Relaxed surfaces of WMoS4 (P-6m2)

Miller indices refer to the conventional cell with roughly a = 3.2 Å, c = 12.4 Å. A slab's termination, or an adsorbate's site, needn't be the most stable one. Unless it was free, the lattice is the bulk crystal's, which may come from another functional.

A (0001) slab (1 Mo, 4 S and 1 W atoms), relaxed in r2SCAN+rVV10 with the first 2 atoms held:
6
Lattice="3.1714 0 0 -1.5857 2.7465 0 0 0 24.0903" pbc="T T F"
S 0 0 10.482
S 0 1.831 13.596
S 0 0 7.37
Mo 0 1.831 8.926
W 0 0 15.158
S 0 1.831 16.72

A (11-28) slab (20 Mo, 80 S and 20 W atoms), relaxed in r2SCAN+rVV10:
120
Lattice="10.9862 0 0 0 17.7839 0 0 0 25.8594" pbc="T T F"
S 10.718 8.922 6.601
S 2.095 17.771 6.571
S 7.383 0.334 7.267
S 2.734 6.669 7.293
S 5.527 9.193 7.296
S 10.089 15.554 7.285
S 8.352 6.681 7.37
S 4.478 15.586 7.368
Mo 1.648 8.637 7.741
W 0.205 17.514 7.776
S 5.499 5.648 8.412
S 7.303 14.562 8.409
S 10.97 5.511 8.497
Mo 10.126 7.732 8.544
Mo 4.46 7.826 8.498
S 1.828 14.374 8.497
W 8.41 16.728 8.502
W 2.662 16.598 8.554
Mo 7.36 6.661 9.547
W 5.418 15.546 9.549
S 2.764 4.36 9.588
S 8.223 4.425 9.593
Mo 1.846 6.564 9.602
S 8.419 8.867 9.574
S 10.027 13.248 9.586
S 4.579 13.303 9.591
W 10.961 15.45 9.612
S 4.38 17.76 9.583
S 10.096 0.103 9.75
S 2.723 8.98 9.717
S 5.512 7.777 10.648
S 7.279 16.678 10.631
S 5.494 3.285 10.695
S 10.981 3.269 10.707
Mo 4.572 5.505 10.681
Mo 10.065 5.489 10.723
S 0.066 7.7 10.744
S 1.813 12.151 10.706
S 7.306 12.177 10.69
W 2.737 14.371 10.727
W 8.223 14.404 10.68
S 1.759 16.581 10.763
S 2.753 2.137 11.824
S 8.229 2.153 11.82
Mo 1.836 4.35 11.817
Mo 7.315 4.379 11.815
S 2.758 6.56 11.809
S 8.228 6.604 11.794
S 4.568 11.039 11.815
S 10.044 11.027 11.82
W 10.962 13.245 11.818
W 5.483 13.267 11.817
S 4.569 15.493 11.807
S 10.036 15.461 11.822
S 0.005 1.025 12.929
S 5.482 1.002 12.949
Mo 4.581 3.236 12.93
Mo 10.07 3.236 12.93
S 0.005 5.447 12.931
S 5.482 5.471 12.911
S 1.807 9.913 12.921
S 7.315 9.889 12.945
W 2.729 12.128 12.93
W 8.215 12.128 12.93
S 1.807 14.343 12.939
S 7.315 14.367 12.915
Mo 1.836 2.122 14.042
Mo 7.315 2.094 14.045
S 2.753 4.336 14.036
S 8.229 4.32 14.039
S 10.036 8.796 14.038
W 5.483 10.989 14.043
W 10.962 11.012 14.041
S 4.568 13.217 14.044
S 10.044 13.23 14.039
S 4.569 8.763 14.052
S 2.758 17.696 14.05
S 8.228 17.653 14.065
Mo 10.065 0.984 15.136
S 1.759 7.675 15.097
W 2.737 9.886 15.132
S 0.066 16.557 15.115
Mo 4.572 0.967 15.179
S 5.494 3.188 15.164
S 10.981 3.204 15.152
S 7.279 7.579 15.228
W 8.223 9.852 15.179
S 1.813 12.106 15.153
S 7.306 12.08 15.169
S 5.512 16.48 15.211
S 10.096 6.369 16.11
S 2.723 15.276 16.143
W 10.961 8.806 16.247
S 8.223 2.047 16.266
S 2.764 2.113 16.271
S 4.38 6.497 16.277
W 5.418 8.71 16.31
S 4.579 10.954 16.268
S 10.027 11.008 16.273
S 8.419 15.39 16.286
Mo 7.36 17.596 16.313
Mo 1.846 17.693 16.257
W 2.662 7.659 17.306
Mo 10.126 16.524 17.316
S 5.499 0.825 17.448
S 10.97 0.962 17.363
W 8.41 7.529 17.358
S 1.828 9.883 17.363
Mo 4.46 16.431 17.361
S 7.303 9.695 17.451
W 0.205 6.743 18.084
Mo 1.648 15.62 18.119
S 4.478 8.671 18.491
S 8.352 17.576 18.49
S 7.383 6.139 18.592
S 10.089 8.703 18.574
S 5.527 15.064 18.563
S 2.734 17.588 18.566
S 2.095 6.485 19.289
S 10.718 15.335 19.259

A (10-15) slab (6 Mo, 24 S and 6 W atoms), relaxed in r2SCAN+rVV10 with the first 12 atoms held:
36
Lattice="3.1714 0 0 1.5857 18.5453 0 0 0 24.7403" pbc="T T F"
S 1.586 2.581 11.062
Mo 3.171 13.92 11.296
S 3.171 11.519 11.374
S 3.171 6.715 11.53
W 3.171 4.309 11.603
S 1.586 15.644 11.833
S 3.171 0.547 12.908
Mo 1.586 11.887 13.141
S 1.586 9.485 13.22
W 1.586 2.275 13.449
S 1.586 4.681 13.375
S 3.171 13.61 13.679
S 3.171 9.977 6.622
S 3.171 1.017 7.287
S 1.586 6.697 7.309
S 3.171 15.651 7.626
Mo 3.171 17.962 7.81
W 3.171 8.356 7.986
S 3.171 4.611 9.211
Mo 1.586 15.956 9.45
S 1.586 13.559 9.518
S 1.586 8.814 9.709
W 1.586 6.333 9.766
S 3.171 17.737 10.05
S 3.171 17.002 14.683
S 3.171 7.382 15.037
Mo 3.171 9.858 14.978
S 3.171 2.644 15.232
W 3.171 0.242 15.293
S 1.586 11.574 15.53
Mo 1.586 7.805 16.77
W 3.171 16.796 16.93
S 1.586 0.565 17.118
S 3.171 9.476 17.427
S 1.586 15.226 17.557
S 1.586 6.175 18.112

A (10-13) slab (10 Mo, 40 S and 10 W atoms), relaxed in r2SCAN+rVV10 with the first 22 atoms held:
60
Lattice="6.3429 0 0 1.5857 14.941 0 0 0 26.1957" pbc="T T F"
Mo 3.171 3.179 11.283
Mo 6.343 3.179 11.283
S 1.586 4.982 11.378
S 4.757 4.982 11.378
S 1.586 8.589 11.567
S 4.757 8.589 11.567
W 3.171 10.397 11.665
W 6.343 10.397 11.665
S 3.171 0.871 11.952
S 6.343 0.871 11.952
S 1.586 11.195 13.29
S 4.757 11.195 13.29
Mo 1.586 1.664 13.574
Mo 4.757 1.664 13.574
S 3.171 3.467 13.669
S 6.343 3.467 13.669
S 3.171 7.074 13.858
S 6.343 7.074 13.858
W 1.586 8.882 13.956
W 4.757 8.882 13.956
S 3.171 14.297 14.243
S 6.343 14.297 14.243
S 6.343 3.944 7.434
S 1.626 13.134 7.695
S 4.718 13.13 7.692
S 3.171 5.842 7.845
Mo 1.54 4.73 9.021
Mo 4.803 4.73 9.021
S 6.343 6.498 9.174
S 3.171 10.061 9.197
S 6.343 10.195 9.203
W 1.702 11.905 9.428
W 4.641 11.904 9.427
S 1.597 2.422 9.632
S 4.746 2.423 9.632
S 6.343 12.75 10.925
S 3.172 12.799 11.042
S 3.171 9.666 15.59
S 6.343 9.679 15.591
Mo 3.171 0.117 15.883
Mo 6.343 0.152 15.859
S 1.611 1.935 15.963
S 4.732 1.935 15.963
S 1.555 5.505 16.108
S 4.788 5.506 16.109
W 3.171 7.34 16.231
W 6.344 7.37 16.254
S 1.586 12.756 16.403
S 4.757 12.731 16.693
S 1.618 8.156 17.922
S 4.725 8.156 17.921
Mo 2.972 13.574 18.108
Mo 6.542 13.574 18.107
S 6.343 0.528 18.232
S 3.171 0.263 18.348
W 1.606 5.893 18.368
W 4.737 5.894 18.368
S 3.172 4.304 18.979
S 1.586 12.477 19.644
S 6.343 5.829 20.037
